Relaxed structures: P21/c Bi2O3(010) on P63/mmc MoSe2(0001)

2 cells of Bi2O3(010) on 8 of MoSe2(0001), with [100] along [1-100]; the film is strained by −2.2% and −3.8% in the plane and +3.1% along its normal. The learned potential PET-MAD placed the film on the substrate, for up to three pairs of terminations. DFT then relaxed up to 6 Å on each side of the interface, with the rest of the substrate held and the rest of the film rigid, and the same atoms of each slab alone.

The strained slab of P21/c Bi2O3(010) alone (40 Bi and 60 O atoms), relaxed in r2SCAN+rVV10:
100
Lattice="0 5.733 0 -13.2399 0 0 0 0 33.6" pbc="T T F"
O -11.602 2.727 6.865
O -4.982 5.594 6.865
Bi -12.568 0.869 6.966
Bi -5.948 3.736 6.965
O -4.391 2.804 7.985
O -11.011 5.669 7.985
Bi -2.048 2.828 8.089
Bi -8.668 5.694 8.089
O -6.96 1.839 8.279
O -0.341 4.706 8.279
Bi -4.956 0.813 8.742
O -2.673 0.869 8.74
Bi -11.577 3.679 8.741
O -9.294 3.736 8.739
O -0.139 1.688 8.771
O -6.757 4.556 8.77
O -8.866 0.783 10.008
Bi -7.761 2.776 9.984
O -2.246 3.649 10.008
Bi -1.141 5.642 9.985
O -5.529 2.278 11.014
O -12.149 5.144 11.015
Bi -11.144 1.344 11.122
Bi -4.524 4.211 11.123
O -12.696 2.256 12.337
Bi -1.77 2.352 12.301
O -6.076 5.123 12.337
Bi -8.39 5.218 12.301
O -3.488 0.353 12.391
O -10.107 3.219 12.391
O -10.337 0.507 12.906
O -3.717 3.373 12.906
O -7.739 1.44 12.995
Bi -5.434 1.353 13.021
Bi -12.054 4.22 13.021
O -1.119 4.307 12.995
Bi -9.333 2.364 14.196
Bi -2.713 5.231 14.196
O -1.679 1.46 14.319
O -8.299 4.326 14.319
O -4.988 0.025 15.127
O -11.608 2.892 15.127
Bi -12.642 0.929 15.252
Bi -6.022 3.795 15.252
Bi -2.121 2.787 16.427
Bi -8.74 5.654 16.427
O -11.049 0.011 16.458
O -7.023 1.939 16.543
O -4.429 2.877 16.458
O -0.403 4.805 16.543
O -2.771 0.846 17.144
O -0.177 1.786 17.056
O -9.391 3.712 17.144
O -6.797 4.652 17.056
Bi -5.075 0.935 17.172
Bi -11.695 3.801 17.172
Bi -7.796 2.792 18.349
Bi -1.176 5.659 18.349
O -8.834 0.831 18.474
O -2.214 3.697 18.474
O -5.523 2.262 19.278
O -12.143 5.129 19.278
Bi -11.106 1.357 19.404
Bi -4.486 4.224 19.404
O -12.701 2.28 20.599
Bi -1.767 2.368 20.579
O -6.081 5.146 20.599
Bi -8.387 5.234 20.579
O -3.488 0.353 20.695
O -10.107 3.219 20.695
O -10.337 0.507 21.211
O -3.717 3.373 21.211
O -7.739 1.44 21.3
Bi -5.434 1.353 21.325
Bi -12.054 4.22 21.325
O -1.119 4.307 21.3
Bi -9.307 2.372 22.484
Bi -2.687 5.239 22.484
O -1.673 1.437 22.587
O -8.293 4.304 22.587
O -4.961 0.081 23.575
Bi -12.694 0.938 23.618
O -11.581 2.947 23.575
Bi -6.075 3.804 23.618
O -7.073 2.034 24.835
O -4.522 2.84 24.834
O -0.453 4.9 24.835
O -11.142 5.707 24.834
Bi -8.869 0.038 24.864
Bi -2.249 2.905 24.864
O -0.236 1.897 25.321
O -6.856 4.763 25.321
Bi -5.16 0.888 25.513
Bi -11.78 3.755 25.513
O -2.821 0.922 25.634
O -9.441 3.788 25.634
Bi -7.882 2.836 26.647
Bi -1.262 5.702 26.647
O -8.858 0.99 26.746
O -2.238 3.856 26.746
